Relaxed surfaces of RbTaO3 (Pm-3m)

Miller indices refer to the conventional cell with roughly a = 4.0 Å. A slab's termination, or an adsorbate's site, needn't be the most stable one. Unless it was free, the lattice is the bulk crystal's, which may come from another functional.

A (211) slab (21 O, 7 Rb and 7 Ta atoms), relaxed in r2SCAN with the first 15 atoms held:
35
Lattice="5.703 0 0 0 6.9847 0 0 0 26.601" pbc="T T F"
O 1.426 2.328 11.243
O 4.277 2.328 11.243
Ta 0 1.164 12.066
Rb 0 4.656 12.066
O 2.851 4.656 12.066
O 1.426 0 12.889
O 4.277 0 12.889
O 0 2.328 13.712
Rb 2.851 2.328 13.712
Ta 2.851 5.821 13.712
O 1.426 4.656 14.535
O 4.277 4.656 14.535
Rb 0 0 15.358
O 2.851 0 15.358
Ta 0 3.492 15.358
O 0.756 6.439 7.375
O 4.947 6.439 7.375
Rb 0 2.183 7.872
O 2.851 2.279 8.843
Ta 0 5.686 9.025
O 1.44 4.592 9.478
O 4.263 4.592 9.478
O 0 0.044 10.328
Ta 2.851 3.318 10.303
Rb 2.851 6.951 10.269
O 1.397 2.371 16.203
O 4.306 2.371 16.203
Ta 2.851 1.4 17.113
O 0 4.59 17.14
Rb 2.851 4.743 17.115
O 1.497 0.114 18.053
O 4.206 0.114 18.053
Ta 0 6.074 18.272
O 2.851 2.454 18.56
Rb 0 2.483 19.502

A (100) slab (24 O, 8 Rb and 8 Ta atoms), relaxed in r2SCAN:
40
Lattice="4.0326 0 0 0 8.0652 0 0 0 32.0305" pbc="T T F"
Rb 0 7.961 7.466
O 2.016 6.116 7.699
Ta 2.016 5.936 9.46
O 2.016 0.14 9.556
O 0 2.051 9.648
O 2.016 4 9.649
O 0 6.097 9.715
Ta 2.016 2.015 9.976
O 2.016 2.005 11.792
Rb 0 4.081 11.812
Rb 0 8.003 11.799
O 2.016 6.054 11.955
Ta 2.016 6.021 13.799
O 2.016 0.021 13.931
O 0 2.027 13.884
O 2.016 4.038 13.924
O 0 6.06 13.977
Ta 2.016 1.988 14.081
O 2.016 2.017 15.934
Rb 0 4.024 16.011
Rb 0 8.056 16.02
O 2.016 6.05 16.097
Ta 2.016 6.02 17.95
O 2.016 0.006 18.106
O 0 2.027 18.054
O 2.016 4.054 18.099
O 0 6.06 18.146
Ta 2.016 1.989 18.231
O 2.016 2.022 20.075
Rb 0 0.049 20.218
Rb 0 3.97 20.231
O 2.016 6.038 20.239
Ta 2.016 6.048 22.055
O 0 2.065 22.315
O 0 6.084 22.383
O 2.016 8.032 22.382
O 2.016 4.172 22.475
Ta 2.016 1.904 22.57
O 2.016 2.083 24.331
Rb 0 3.928 24.564

A (210) slab (36 O, 12 Rb and 12 Ta atoms), relaxed in r2SCAN with the first 24 atoms held:
60
Lattice="8.0652 0 0 0 9.0172 0 0 0 26.7207" pbc="T T F"
Rb 0 1.803 11.557
Rb 4.033 1.803 11.557
O 2.016 6.312 11.557
O 6.049 6.312 11.557
O 2.016 0 12.459
O 6.049 0 12.459
O 0 4.509 12.459
Ta 2.016 4.509 12.459
O 4.033 4.509 12.459
Ta 6.049 4.509 12.459
O 2.016 2.705 13.36
O 6.049 2.705 13.36
Rb 0 7.214 13.36
Rb 4.033 7.214 13.36
O 0 0.902 14.262
Ta 2.016 0.902 14.262
O 4.033 0.902 14.262
Ta 6.049 0.902 14.262
O 2.016 5.41 14.262
O 6.049 5.41 14.262
Rb 0 3.607 15.164
Rb 4.033 3.607 15.164
O 2.016 8.115 15.164
O 6.049 8.115 15.164
O 1.28 3.079 7.674
O 6.776 3.097 7.671
Rb -0.001 8.98 7.658
Rb 4.034 5.93 7.975
O 4.031 2.913 8.433
O 1.938 7.236 8.858
O 6.129 7.237 8.859
Ta 2.262 2.606 9.046
Ta 5.801 2.609 9.044
Rb 8.063 5.354 9.164
O 1.939 0.874 9.583
O 6.135 0.877 9.579
Ta 2.008 7.944 10.534
Ta 6.029 7.945 10.535
O 1.954 3.679 10.559
O 6.109 3.679 10.559
O 0.005 8.132 10.629
O 4.037 8.145 10.576
O 0.004 6.282 16.144
O 4.038 6.296 16.092
O 2.076 1.732 16.162
O 5.987 1.732 16.161
Ta 1.997 6.482 16.186
Ta 6.041 6.483 16.186
O 2.102 4.533 17.142
O 5.972 4.536 17.138
Rb 4.031 0.056 17.557
Ta 1.768 2.802 17.676
Ta 6.295 2.805 17.675
O 2.097 7.191 17.861
O 5.97 7.192 17.863
O 8.064 2.497 18.288
Rb 0.002 8.498 18.746
O 2.743 2.314 19.049
O 5.312 2.332 19.047
Rb 4.032 5.448 19.062

A (100) slab (48 O, 16 Rb and 16 Ta atoms), relaxed in r2SCAN:
80
Lattice="5.703 0 0 0 11.406 0 0 0 32.0305" pbc="T T F"
Rb 2.851 2.93 7.414
Rb 0 11.327 7.414
O 2.851 0.069 7.722
O 0 2.783 7.722
Ta 0 2.865 9.506
Ta 2.851 11.392 9.506
O 1.426 1.426 9.716
O 4.277 1.426 9.716
O 1.474 4.323 9.654
O 4.229 4.323 9.654
O 1.426 7.129 9.693
O 4.277 7.129 9.693
O 1.378 9.935 9.654
O 4.325 9.935 9.654
Ta 2.851 5.73 9.988
Ta 0 8.528 9.988
Rb 0 0.032 11.765
Rb 2.851 2.819 11.765
O 2.851 5.715 11.806
O 0 8.542 11.806
O 0 2.873 11.939
Rb 0 5.671 11.869
Rb 2.851 8.586 11.869
O 2.851 11.384 11.939
Ta 2.851 0.004 13.784
Ta 0 2.848 13.784
O 1.426 1.426 13.941
O 4.277 1.426 13.941
O 1.432 4.285 13.936
O 4.271 4.285 13.936
O 1.426 7.129 13.917
O 4.277 7.129 13.917
O 1.42 9.972 13.936
O 4.283 9.972 13.936
Ta 2.851 5.7 14.1
Ta 0 8.557 14.1
Rb 0 0.002 15.979
Rb 2.851 2.849 15.979
O 2.851 5.707 15.955
O 0 8.55 15.955
O 2.851 0.004 16.076
O 0 2.847 16.076
Rb 0 5.705 16.051
Rb 2.851 8.552 16.051
Ta 0 2.854 17.93
Ta 2.851 11.403 17.93
O 1.426 1.426 18.114
O 4.277 1.426 18.114
O 1.42 4.269 18.094
O 4.283 4.269 18.094
O 1.426 7.129 18.089
O 4.277 7.129 18.089
O 1.432 9.988 18.094
O 4.271 9.988 18.094
Ta 2.851 5.707 18.246
Ta 0 8.551 18.246
O 2.851 5.682 20.092
O 0 8.576 20.092
O 2.851 0.012 20.224
O 0 2.839 20.224
Rb 2.851 2.884 20.162
Rb 0 11.374 20.162
Rb 0 5.735 20.265
Rb 2.851 8.522 20.265
Ta 2.851 0.027 22.043
Ta 0 2.825 22.043
O 1.426 1.426 22.338
O 4.277 1.426 22.338
O 1.426 7.129 22.315
O 4.277 7.129 22.315
O 1.378 4.232 22.376
O 4.325 4.232 22.376
O 1.474 10.026 22.376
O 4.229 10.026 22.376
Ta 2.851 5.689 22.525
Ta 0 8.568 22.525
O 2.851 5.772 24.309
O 0 8.486 24.309
Rb 0 5.624 24.617
Rb 2.851 8.633 24.617
